Relaxed crystal structures

RbFe2SbO5 (P2/c), relaxed in r2SCAN+U:
{"group": "P2/c", "cell": {"a": 7.893, "b": 6.113, "c": 5.805, "beta": 96.23}, "sites": [["Rb", "2e", 0, 0.6883, 0.25], ["Sb", "2f", 0.5, 0.6437, 0.25], ["Fe", "4g", 0.2302, 0.1585, 0.2729], ["O", "2e", 0, 0.2321, 0.25], ["O", "4g", 0.3544, 0.4189, 0.3944], ["O", "4g", 0.2748, 0.9391, 0.4877]]}

K2HgFe2O5 (P2/c), relaxed in r2SCAN+U:
{"group": "P2/c", "cell": {"a": 8.829, "b": 6.809, "c": 5.901, "beta": 103.17}, "sites": [["K", "2e", 0, 0.6633, 0.25], ["K", "2f", 0.5, 0.8626, 0.25], ["Hg", "2f", 0.5, 0.3724, 0.25], ["Fe", "4g", 0.1943, 0.1452, 0.2891], ["O", "2e", 0, 0.2579, 0.25], ["O", "4g", 0.3304, 0.3555, 0.421], ["O", "4g", 0.2355, 0.9395, 0.5062]]}

CsFeTiO4 (Ima2), relaxed in r2SCAN+U:
{"group": "Ima2", "cell": {"a": 5.93, "b": 10.381, "c": 8.953}, "sites": [["Cs", "4b", 0.25, 0.6948, 0], ["Fe", "4b", 0.25, 0.0755, 0.2126], ["Ti", "4b", 0.25, 0.0807, 0.8065], ["O", "4a", 0, 0, 0.2952], ["O", "4a", 0, 0, 0.7244], ["O", "4b", 0.25, 0.0623, 1.0027], ["O", "4b", 0.25, 0.2536, 0.2562]]}
